Relaxed structures from a DFT study of an O vacancy near the interface of amorphous Al2O3 on amorphous InGa3Zn2O8

They can include metastable forms and reference structures, such as a clean host or a free molecule. Learned potentials proposed many of the starting structures, and made any amorphous part.

A reaction's end (Al52Ga30HIn10O157Zn20, charge +1), relaxed in r2SCAN:
270
Lattice="11 0 0 0 11 0 0 0 25.3497" pbc="T T T"
Ga 8.398 3.942 0.139
O 0.261 9.831 0.23
In 2.561 3.919 0.466
Zn 3.571 0.691 0.698
Ga 9.606 8.979 0.922
Ga 5.564 5.219 1.02
O 5.651 7.205 0.995
Zn 8.02 1.019 1.099
Ga 3.38 7.334 1.056
O 5.753 3.227 1.204
O 3.702 5.478 1.202
O 1.502 7.704 1.214
O 8.972 5.354 1.259
In 0.004 6.138 1.29
O 8.964 2.746 1.526
O 2.93 2.296 1.704
Zn 10.975 2.783 1.733
O 3.27 10.095 1.701
O 0.281 0.886 1.752
Zn 1.408 9.723 1.865
O 8.949 10.484 1.993
O 6.415 0.479 2.116
O 0.752 4.408 2.367
O 9.871 7.742 2.36
Ga 5.96 2.152 2.649
Zn 8.306 6.433 2.818
O 3.867 7.83 2.814
O 6.031 5.465 2.862
Ga 10.225 0.271 3.205
Zn 8.705 3.731 3.187
Ga 5.61 7.288 3.212
O 7.27 8.007 3.205
Ga 3.777 9.826 3.439
In 7.223 10.031 3.409
Ga 2.787 2.015 3.496
O 0.362 9.782 3.591
O 4.61 2.544 3.905
O 7.293 2.535 3.876
O 0.977 6.687 3.878
Zn 4.78 4.607 3.988
Ga 10.729 8.022 3.984
O 2.797 0.326 4.095
Ga 1.252 4.795 4.116
O 10.013 1.878 4.192
O 8.776 5.241 4.307
O 5.371 9.825 4.343
Zn 2.817 7.115 4.402
O 1.715 2.928 4.625
O 3.091 5.177 4.722
O 8.716 10.716 4.777
Ga 8.31 1.577 5.13
O 5.107 7.237 5.102
O 2.921 8.923 5.066
Zn 1.567 10.346 5.138
Ga 5.467 2.45 5.605
O 5.915 4.248 5.668
O 10.064 8.003 5.664
Zn 10.745 2.87 5.83
O 0.524 4.697 5.867
Ga 4.627 8.877 5.944
O 6.667 1.129 6.023
In 7.84 4.985 6.198
Zn 4.832 5.917 6.419
O 8.78 2.864 6.457
In 2.442 3.882 6.582
Zn 10.761 6.321 6.637
In 9.152 9.62 6.64
O 0.507 10.313 6.683
O 4.033 2.436 6.763
O 4.559 10.47 6.966
O 7.12 9.19 7.146
O 0.972 2.44 7.444
Ga 6.339 10.833 7.355
O 9.19 5.747 7.498
O 1.348 7.068 7.494
O 6.343 6.043 7.638
Zn 1.522 0.569 7.785
O 3.678 5.119 7.752
O 4.24 8.071 7.772
Ga 0.843 8.758 7.764
O 8.863 0.276 8.028
In 8.072 2.239 8.447
Ga 4.468 1.941 8.476
O 10.11 8.913 8.496
Ga 3.884 9.817 8.65
O 6.161 1.198 8.652
Zn 2.924 6.738 8.706
In 6.216 7.852 8.753
O 2.035 9.599 8.835
O 3.189 0.751 8.924
Ga 5.467 4.858 8.929
O 7.14 4.009 9.062
Ga 0.385 2.743 9.21
Zn 8.781 5.142 9.261
O 9.663 3.23 9.513
O 5.526 9.734 9.588
O 0.266 0.876 9.701
O 4.533 3.321 9.675
Ga 9.62 10.902 9.728
O 1.645 3.969 9.787
Ga 9.521 7.921 9.93
O 4.879 6.329 9.953
O 7.797 7.335 9.984
Zn 1.926 0.073 10.377
O 10.085 6.241 10.36
Zn 6.338 0.251 10.539
O 8.242 0.983 10.525
O 2.129 6.968 10.605
Ga 3.103 3.37 10.818
O 9.826 9.484 10.997
In 0.788 5.428 11.141
O 3.014 9.82 11.3
O 2.469 1.786 11.532
In 9.152 2.568 11.639
Zn 7.878 6.308 11.736
Ga 4.471 6.383 11.756
Ga 2.225 8.312 11.899
O 5.348 1.031 12.028
O 0.012 3.528 11.954
O 3.536 4.704 12.036
O 8.254 4.456 12.144
O 6.115 6.891 12.417
Zn 3.704 0.181 12.504
O 10.319 1.101 12.837
Ga 1.1 1.583 12.813
Ga 9.881 9.114 12.844
O 3.528 7.488 12.969
O 8.541 7.832 12.968
O 0.668 8.348 13.004
O 0.631 5.655 13.264
Ga 6.2 1.871 13.386
O 2.001 0.092 13.495
Ga 6.778 8.24 13.534
O 8.047 2.118 13.613
O 6.005 3.683 13.654
Al 0.064 4.062 13.663
Al 7.846 4.088 13.827
Zn 4.129 4.156 13.756
O 6.601 10.036 13.766
O 1.296 2.877 14.082
Al 0.736 7.061 14.267
O 9.738 10.031 14.433
Ga 9.472 0.95 14.586
O 9.575 4.037 14.603
O 7.532 5.602 14.795
Al 3.779 7.506 14.808
O 4.246 5.713 15.016
O 5.542 1.365 15.097
O 5.811 7.621 15.088
O 3.399 9.31 15.079
Al 2.038 10.487 15.127
O 2.129 6.788 15.255
O 10.38 7.287 15.334
Al 6.514 10.852 15.298
O 3.328 3.438 15.493
Al 5.916 5.795 15.624
Al 8.82 6.492 15.72
Al 1.482 2.516 15.849
O 8.104 0.377 15.911
O 10.578 1.908 15.908
Al 2.599 5.133 15.883
Al 9.992 9.003 15.938
O 2.33 0.964 16.04
O 0.718 9.675 16.037
Al 4.838 2.705 16.145
O 8.313 8.214 16.084
O 0.897 4.284 16.163
Al 9.898 3.583 16.405
O 5.877 4.128 16.477
O 5.791 9.824 16.513
Al 6.637 8.223 16.724
Al 4.12 9.384 16.712
O 9.067 5.197 16.943
O 8.181 2.88 16.95
O 4.142 7.673 17.004
O 6.755 6.379 17.187
Al 7.4 4.426 17.362
Al 8.079 1.221 17.473
O 4.403 1.952 17.64
O 2.738 5.323 17.628
O 2.978 10.209 17.654
O 1.639 2.527 17.824
Al 1.22 9.632 17.766
Al 2.777 1.033 17.917
Al 2.984 7 18.141
O 10.28 9.11 18.109
Al 1.276 4.349 18.215
O 1.506 7.958 18.196
O 6.642 0.645 18.336
O 10.388 3.458 18.252
O 9.456 0.807 18.512
O 6.962 8.561 18.451
O 0.991 0.195 18.623
Al 0.025 1.801 18.578
O 0.216 5.724 18.611
Al 7.362 6.857 18.923
Al 10.87 7.438 18.93
Al 9.568 5.053 18.992
O 7.617 4.771 19.096
O 9.103 6.868 19.137
Al 5.226 1.582 19.187
Al 6.486 10.089 19.348
Al 9.546 10.229 19.361
O 3.506 0.966 19.666
O 4.857 9.367 19.691
O 3.579 6.836 19.775
O 6.018 2.939 20.137
O 1.976 4.272 20.052
O 6.083 6.468 20.097
O 0.56 1.889 20.3
O 8.036 10.066 20.256
Al 1.081 0.13 20.509
Al 6.234 4.727 20.517
O 5.789 0.479 20.622
O 0.358 7.489 20.633
O 2.254 9.759 20.637
Al 5.015 7.842 20.652
Al 3.922 10.527 20.69
O 9.861 4.699 20.762
Al 3.044 5.517 20.789
O 10.54 10.278 20.788
Al 1.432 3.05 21.228
Al 6.595 1.827 21.479
O 4.478 4.696 21.457
Al 0.235 5.773 21.529
Al 1.856 8.152 21.545
O 6.313 8.544 21.73
O 1.942 6.253 21.941
H 9.893 7.285 21.894
O 3.716 8.123 21.925
Al 7.665 9.554 21.919
O 8.318 2.244 21.972
O 7.272 4.827 22.016
Al 8.861 3.993 22.051
O 1.077 0.388 22.31
O 2.784 2.443 22.26
O 0.582 4.049 22.406
O 4.014 10.924 22.525
O 9.969 6.585 22.576
Al 10.708 10.125 22.609
Al 4.205 3.424 22.665
O 5.695 2.49 22.844
O 9.147 9.064 22.756
O 7.132 0.068 22.896
O 0.945 8.823 23.035
Al 2.559 0.812 23.064
Al 8.454 1.209 23.461
Al 6.958 5.859 23.464
Al 4.315 8.028 23.53
Al 5.439 10.857 23.637
O 9.36 4.054 23.827
O 5.489 6.749 23.801
O 9.982 0.425 23.887
Al 9.024 7.57 23.865
Al 0.125 3.933 24.072
O 5.408 9.242 24.32
O 4.115 3.609 24.412
O 2.126 0.586 24.723
O 2.965 7.944 24.652
O 7.62 2.042 24.791
Al 5.75 2.679 24.761
O 6.718 4.62 24.836
Al 1.119 8.305 24.761
O 5.101 0.998 24.913
O 1.003 5.104 25.032
O 10.421 7.546 25.015
Al 6.485 7.971 24.993
O 0.401 2.535 25.078
Al 0.395 0.7 25.216
O 8.094 8.655 25.256

A reaction's end (Al52Ga30HIn10O157Zn20, charge +1), relaxed in r2SCAN:
270
Lattice="11 0 0 0 11 0 0 0 25.3497" pbc="T T T"
Ga 8.309 3.877 0.248
O 0.221 9.794 0.231
In 2.488 3.842 0.506
Zn 3.545 0.621 0.702
Ga 9.552 8.911 0.865
O 5.552 7.177 0.999
Zn 7.968 0.953 1.103
Ga 5.478 5.172 1.085
Ga 3.354 7.296 1.084
O 3.628 5.427 1.238
O 1.482 7.671 1.21
O 5.739 3.198 1.258
O 8.907 5.313 1.311
In 10.974 6.087 1.26
O 8.9 2.679 1.614
O 2.934 2.225 1.728
O 3.231 10.026 1.706
O 0.236 0.815 1.794
Zn 10.908 2.714 1.822
Zn 1.357 9.687 1.879
O 8.891 10.403 1.962
O 6.365 0.431 2.138
O 9.839 7.691 2.318
O 0.723 4.362 2.365
Ga 5.92 2.1 2.685
Zn 8.268 6.398 2.844
O 5.973 5.447 2.901
O 3.817 7.778 2.863
Ga 10.156 0.195 3.222
O 7.218 7.973 3.169
Zn 8.646 3.692 3.255
Ga 5.559 7.261 3.292
In 7.179 9.991 3.432
Ga 2.764 1.961 3.516
Ga 3.73 9.765 3.452
O 0.314 9.72 3.597
O 4.578 2.501 3.941
O 7.236 2.485 3.935
O 0.936 6.641 3.873
Zn 4.746 4.555 4.032
Ga 10.675 7.964 3.962
O 2.757 0.268 4.1
Ga 1.222 4.755 4.115
O 9.981 1.828 4.209
O 8.726 5.215 4.345
O 5.328 9.769 4.35
Zn 2.752 7.082 4.46
O 1.687 2.889 4.625
O 3.056 5.147 4.744
O 8.7 10.667 4.761
O 2.885 8.886 5.108
Zn 1.515 10.301 5.136
Ga 8.291 1.528 5.164
O 5.093 7.215 5.16
Ga 5.476 2.405 5.626
O 9.999 7.948 5.636
O 5.898 4.215 5.699
Zn 10.729 2.829 5.838
O 0.495 4.657 5.867
Ga 4.593 8.859 5.98
O 6.658 1.066 6.053
In 7.818 4.959 6.249
Zn 4.811 5.876 6.448
O 8.77 2.821 6.484
In 2.425 3.857 6.585
Zn 10.738 6.295 6.626
In 9.138 9.574 6.657
O 0.449 10.282 6.673
O 4.022 2.416 6.767
O 4.549 10.45 6.986
O 7.106 9.156 7.147
O 0.969 2.405 7.448
O 1.359 7.043 7.429
Ga 6.327 10.793 7.42
O 9.193 5.711 7.526
O 6.33 6.024 7.656
Ga 0.834 8.719 7.743
Zn 1.501 0.526 7.781
O 3.65 5.094 7.771
O 4.217 8.059 7.819
O 8.84 0.23 8.072
Ga 4.456 1.934 8.482
In 8.076 2.222 8.482
O 10.108 8.817 8.459
O 6.155 1.209 8.666
Zn 2.892 6.71 8.709
Ga 3.867 9.811 8.678
In 6.206 7.838 8.764
O 2.002 9.613 8.794
O 3.184 0.736 8.924
Ga 5.474 4.842 8.956
O 7.149 4.001 9.069
Ga 0.394 2.733 9.208
Zn 8.789 5.124 9.295
O 9.68 3.227 9.54
O 5.555 9.759 9.559
O 0.254 0.875 9.717
O 4.531 3.314 9.682
O 1.629 3.971 9.802
Ga 9.598 10.93 9.779
Ga 9.516 7.913 9.929
O 4.89 6.315 9.97
O 7.785 7.357 9.998
Zn 1.915 0.067 10.366
O 10.053 6.235 10.413
Zn 6.342 0.272 10.548
O 8.237 1.023 10.553
O 2.075 6.961 10.575
Ga 3.096 3.379 10.818
O 9.83 9.486 10.984
In 0.759 5.41 11.186
O 3.04 9.8 11.235
O 2.473 1.771 11.485
In 9.194 2.61 11.673
Zn 7.902 6.328 11.741
Ga 4.503 6.375 11.771
Ga 2.223 8.306 11.856
O 5.348 1.049 12.028
O 3.55 4.705 12.037
O 0.041 3.548 12.061
O 8.231 4.468 12.124
O 6.135 6.909 12.43
Zn 3.706 0.181 12.457
O 10.321 1.07 12.806
Ga 1.094 1.573 12.757
Ga 9.9 9.143 12.843
O 3.534 7.502 12.936
O 8.562 7.855 12.977
O 0.681 8.372 12.985
O 0.694 5.684 13.29
O 2.011 0.066 13.439
Ga 6.213 1.893 13.375
Ga 6.801 8.27 13.528
O 8.059 2.131 13.607
O 6.016 3.703 13.659
Al 0.203 4.091 13.835
Al 7.866 4.109 13.817
Zn 4.131 4.151 13.756
O 6.622 10.066 13.753
O 1.416 2.803 14.027
Al 0.761 7.107 14.269
O 9.753 10.056 14.436
Ga 9.49 0.971 14.572
O 9.579 4.038 14.575
O 7.55 5.628 14.788
Al 3.797 7.534 14.766
O 4.251 5.74 14.992
O 5.563 1.395 15.093
O 5.814 7.651 15.075
O 3.437 9.33 15.066
Al 2.077 10.511 15.083
O 2.157 6.858 15.264
O 10.404 7.331 15.34
Al 6.533 10.883 15.284
O 3.354 3.469 15.505
Al 5.924 5.827 15.602
Al 8.838 6.54 15.695
Al 1.563 2.54 15.8
O 0.881 4.33 15.838
Al 2.586 5.174 15.85
O 8.119 0.413 15.902
O 10.615 1.93 15.888
Al 10.016 9.047 15.949
O 2.382 0.975 16.018
O 0.764 9.705 16
Al 4.871 2.74 16.138
O 8.322 8.253 16.064
Al 9.924 3.61 16.356
O 5.901 4.167 16.464
O 5.811 9.858 16.497
Al 6.648 8.259 16.707
Al 4.148 9.396 16.7
O 8.215 2.922 16.946
O 9.109 5.235 16.912
O 4.182 7.694 17.041
O 6.78 6.415 17.166
Al 7.429 4.475 17.325
Al 8.092 1.26 17.458
O 4.44 2.001 17.641
O 2.697 5.331 17.602
Al 1.282 9.688 17.718
O 3.04 10.246 17.656
O 1.683 2.606 17.75
Al 2.822 1.074 17.895
O 10.292 9.18 18.04
Al 2.994 7.008 18.141
O 10.474 3.525 18.182
O 1.542 8.018 18.171
O 6.661 0.691 18.338
Al 1.34 4.364 18.377
O 6.961 8.61 18.436
O 9.476 0.846 18.482
Al 0.052 1.831 18.498
O 1.038 0.244 18.564
O 0.291 5.799 18.599
Al 10.888 7.526 18.844
Al 9.618 5.122 18.888
Al 7.387 6.916 18.887
O 9.137 6.933 19.018
O 7.665 4.827 19.055
Al 5.253 1.646 19.199
Al 6.502 10.142 19.35
Al 9.546 10.268 19.34
O 3.536 1.018 19.657
O 3.573 6.816 19.785
O 4.892 9.409 19.751
O 6.018 3.035 20.135
O 2.004 4.236 20.117
O 6.126 6.507 20.092
O 0.582 1.915 20.214
O 8.045 10.071 20.255
Al 1.093 0.178 20.47
Al 6.396 4.774 20.467
O 5.835 0.576 20.64
O 9.946 4.82 20.619
O 0.285 7.723 20.567
O 2.28 9.809 20.627
Al 5.028 7.856 20.671
Al 3.94 10.597 20.69
O 10.541 10.354 20.757
Al 3 5.543 20.861
Al 1.3 3.056 21.284
Al 10.997 6.14 21.375
Al 6.647 1.958 21.489
Al 1.838 8.22 21.517
O 4.435 4.797 21.618
O 6.312 8.562 21.79
O 1.743 6.277 21.857
O 3.687 8.07 21.933
Al 7.678 9.578 21.933
O 8.347 2.338 22.011
O 7.367 4.843 21.992
Al 9.191 4.236 22.171
O 1.079 0.42 22.275
O 2.699 2.504 22.32
O 0.157 3.68 22.445
O 4.011 10.963 22.518
Al 10.712 10.168 22.579
Al 4.154 3.438 22.707
O 9.84 6.17 22.676
O 9.185 9.029 22.708
O 7.169 0.067 22.938
O 5.67 2.526 22.86
O 0.937 8.842 23.029
Al 2.537 0.836 23.075
Al 6.746 5.623 23.428
Al 8.47 1.296 23.464
Al 4.311 8.062 23.532
Al 5.454 10.892 23.621
Al 9.264 7.502 23.667
O 5.586 6.848 23.802
O 9.982 0.437 23.889
O 9.278 3.958 24.038
H 7.946 6.525 24.012
Al 0.041 3.852 24.158
O 5.356 9.289 24.358
O 4.072 3.584 24.463
O 2.094 0.528 24.721
O 2.967 7.903 24.652
O 7.563 2.005 24.842
Al 5.707 2.663 24.797
Al 1.138 8.302 24.763
O 5.058 0.992 24.918
O 6.607 4.564 24.868
O 0.987 5.055 25.01
O 10.463 7.514 24.971
Al 6.396 8.02 25.063
Al 0.37 0.663 25.247
O 0.43 2.499 25.198
O 8.071 8.499 25.161

A reaction's end (Al52Ga30HIn10O157Zn20, charge +1), relaxed in r2SCAN:
270
Lattice="11 0 0 0 11 0 0 0 25.3497" pbc="T T T"
Ga 8.31 3.909 0.247
O 0.255 9.829 0.247
In 2.489 3.859 0.463
O 7.753 8.727 0.512
Zn 3.564 0.654 0.692
O 5.515 7.162 0.864
Ga 9.62 8.975 0.928
Ga 5.487 5.199 1.004
Ga 3.373 7.292 1.025
Zn 8 0.972 1.114
O 5.774 3.22 1.213
O 3.625 5.423 1.23
O 1.458 7.671 1.171
In 10.958 6.111 1.275
O 8.928 5.325 1.359
H 7.443 8.482 1.442
O 8.93 2.707 1.6
O 2.97 2.26 1.711
O 3.258 10.064 1.705
O 0.305 0.87 1.792
Zn 10.927 2.759 1.802
Zn 1.403 9.693 1.877
O 8.972 10.488 2.037
O 6.396 0.468 2.156
O 0.733 4.396 2.368
O 9.851 7.73 2.367
Ga 5.96 2.151 2.664
O 6.003 5.497 2.84
O 3.826 7.801 2.81
Zn 8.272 6.433 2.886
O 7.194 8.07 2.98
Ga 10.243 0.261 3.237
Zn 8.67 3.754 3.23
Ga 5.558 7.293 3.237
Ga 3.766 9.806 3.442
Ga 2.799 1.995 3.496
In 7.213 10.081 3.492
O 0.372 9.756 3.606
O 4.613 2.546 3.917
O 7.282 2.527 3.915
O 0.959 6.669 3.868
Zn 4.785 4.601 3.989
Ga 10.719 8.006 3.99
O 2.809 0.309 4.111
Ga 1.257 4.779 4.11
O 10.025 1.862 4.233
O 5.36 9.783 4.348
O 8.721 5.259 4.366
Zn 2.778 7.108 4.412
O 1.734 2.925 4.617
O 3.097 5.187 4.73
O 8.73 10.705 4.817
O 5.17 7.24 5.115
O 2.928 8.902 5.077
Ga 8.318 1.574 5.164
Zn 1.577 10.334 5.152
Ga 5.483 2.444 5.611
O 5.911 4.249 5.674
O 10.018 7.975 5.65
Zn 10.739 2.87 5.86
O 0.523 4.684 5.859
O 6.665 1.099 6.023
Ga 4.627 8.863 5.966
In 7.82 4.982 6.275
Zn 4.82 5.91 6.415
O 8.78 2.85 6.494
In 2.447 3.873 6.577
Zn 10.757 6.312 6.636
In 9.164 9.601 6.68
O 0.496 10.291 6.68
O 4.04 2.433 6.76
O 4.559 10.463 6.967
O 7.119 9.184 7.141
O 1.382 7.052 7.435
Ga 6.335 10.822 7.382
O 0.979 2.433 7.452
O 9.215 5.725 7.536
O 6.333 6.053 7.638
Zn 1.503 0.551 7.793
O 3.677 5.112 7.754
O 4.239 8.065 7.782
Ga 0.859 8.728 7.757
O 8.872 0.252 8.079
Ga 4.466 1.942 8.475
In 8.083 2.231 8.491
O 10.131 8.827 8.466
O 6.164 1.208 8.654
Zn 2.912 6.719 8.719
Ga 3.882 9.818 8.657
In 6.216 7.854 8.762
O 2.03 9.6 8.82
O 3.192 0.743 8.91
Ga 5.464 4.859 8.932
O 7.147 4.021 9.024
Ga 0.399 2.747 9.218
Zn 8.795 5.136 9.304
O 9.681 3.237 9.546
O 5.546 9.755 9.566
O 0.273 0.882 9.713
O 4.535 3.323 9.674
O 1.639 3.98 9.807
Ga 9.611 10.946 9.793
Ga 9.527 7.918 9.932
O 4.878 6.329 9.957
O 7.798 7.351 9.985
Zn 1.939 0.068 10.371
O 10.066 6.243 10.42
Zn 6.338 0.269 10.547
O 8.235 1.031 10.552
O 2.09 6.962 10.588
Ga 3.104 3.375 10.82
O 9.829 9.493 10.987
In 0.769 5.412 11.198
O 3.043 9.802 11.262
O 2.475 1.771 11.489
In 9.192 2.611 11.682
Zn 7.899 6.332 11.743
Ga 4.489 6.382 11.765
Ga 2.223 8.309 11.875
O 5.344 1.046 12.026
O 3.551 4.705 12.035
O 0.038 3.548 12.06
O 8.223 4.468 12.119
O 6.127 6.915 12.412
Zn 3.71 0.173 12.484
O 10.316 1.063 12.8
Ga 1.09 1.566 12.757
Ga 9.893 9.139 12.845
O 3.529 7.495 12.951
O 8.549 7.858 12.97
O 0.671 8.365 12.991
O 0.687 5.677 13.298
O 2.002 0.063 13.447
Ga 6.208 1.883 13.379
Ga 6.786 8.264 13.53
O 8.054 2.123 13.606
O 6.011 3.695 13.653
Al 0.192 4.085 13.842
Zn 4.129 4.147 13.756
Al 7.854 4.108 13.813
O 6.605 10.06 13.754
O 1.403 2.795 14.028
Al 0.749 7.101 14.277
O 9.739 10.049 14.437
Ga 9.477 0.962 14.57
O 9.565 4.031 14.575
O 7.538 5.627 14.779
Al 3.788 7.527 14.787
O 4.24 5.729 14.995
O 5.55 1.383 15.093
O 5.804 7.64 15.075
O 3.424 9.328 15.069
Al 2.061 10.501 15.091
O 2.143 6.847 15.271
O 10.386 7.319 15.341
Al 6.518 10.87 15.29
O 3.343 3.456 15.502
Al 5.915 5.815 15.601
Al 8.819 6.527 15.705
Al 1.545 2.527 15.801
O 0.868 4.318 15.841
Al 2.575 5.159 15.844
O 8.105 0.401 15.904
O 10.597 1.92 15.881
O 2.368 0.966 16.022
Al 9.998 9.037 15.95
O 0.745 9.694 16.005
Al 4.855 2.725 16.142
O 8.309 8.244 16.071
Al 9.896 3.592 16.358
O 5.888 4.152 16.457
O 5.798 9.841 16.502
Al 6.637 8.244 16.717
Al 4.132 9.391 16.709
O 9.084 5.216 16.915
O 8.194 2.905 16.953
O 4.149 7.681 17.016
O 6.761 6.4 17.163
Al 7.403 4.455 17.342
Al 8.073 1.241 17.465
O 4.428 1.986 17.645
O 2.675 5.316 17.596
Al 1.256 9.674 17.726
O 3.011 10.235 17.655
O 1.663 2.588 17.751
Al 2.807 1.063 17.899
Al 2.965 6.996 18.122
O 10.275 9.166 18.052
O 10.455 3.509 18.179
O 1.514 8.003 18.178
O 6.646 0.663 18.338
Al 1.31 4.35 18.358
O 6.938 8.579 18.449
O 9.462 0.837 18.486
Al 0.036 1.818 18.505
O 1.01 0.227 18.576
O 0.264 5.782 18.597
Al 9.589 5.106 18.892
Al 7.361 6.877 18.902
Al 10.861 7.506 18.856
O 9.113 6.916 19.026
O 7.635 4.822 19.065
Al 5.247 1.621 19.203
Al 9.539 10.261 19.344
Al 6.481 10.11 19.362
O 3.52 1.004 19.659
O 4.843 9.396 19.701
O 3.555 6.804 19.758
O 6.04 2.992 20.139
O 1.982 4.219 20.094
O 6.093 6.486 20.098
O 0.564 1.898 20.224
O 8.042 10.067 20.247
Al 1.065 0.162 20.482
Al 6.326 4.755 20.525
O 5.822 0.534 20.637
O 9.927 4.786 20.618
O 0.261 7.674 20.585
Al 4.998 7.848 20.635
O 2.242 9.794 20.621
Al 3.912 10.567 20.678
Al 3.001 5.514 20.816
O 10.516 10.332 20.782
Al 1.312 3.038 21.274
Al 0.016 6.067 21.376
Al 6.656 1.907 21.485
O 4.451 4.734 21.51
Al 1.813 8.199 21.506
O 6.291 8.59 21.702
O 1.762 6.241 21.846
O 3.656 8.081 21.895
Al 7.664 9.574 21.918
O 8.36 2.326 22.005
O 7.38 4.851 22.01
Al 9.159 4.168 22.151
O 1.069 0.408 22.29
O 2.717 2.501 22.308
O 0.181 3.68 22.433
O 3.999 10.946 22.505
Al 10.693 10.161 22.603
Al 4.185 3.436 22.681
O 9.887 6.091 22.712
O 5.686 2.505 22.849
O 9.133 9.041 22.788
O 7.172 0.08 22.915
O 0.897 8.816 23.026
Al 2.543 0.837 23.062
Al 6.911 5.793 23.436
Al 8.475 1.304 23.474
Al 4.276 8.016 23.493
Al 9.162 7.399 23.588
Al 5.451 10.852 23.594
O 5.452 6.718 23.679
O 9.986 0.451 23.922
O 9.286 3.914 24.035
Al 0.047 3.895 24.138
O 5.415 9.212 24.241
O 4.099 3.584 24.442
O 2.935 7.938 24.628
O 2.116 0.548 24.714
O 7.563 2.001 24.845
Al 5.724 2.635 24.768
Al 1.095 8.31 24.753
O 5.078 0.957 24.898
O 6.688 4.649 24.856
Al 6.456 7.889 24.873
O 0.964 5.116 25.003
O 10.284 7.62 24.992
Al 0.408 0.707 25.25
O 0.495 2.551 25.183
